Relaxed crystal structures

VZn2 (I4/mmm), relaxed in r2SCAN:
{"group": "I4/mmm", "cell": {"a": 2.627, "c": 12.012}, "sites": [["V", "2a", 0, 0, 0], ["Zn", "4e", 0, 0, 0.3327]]}
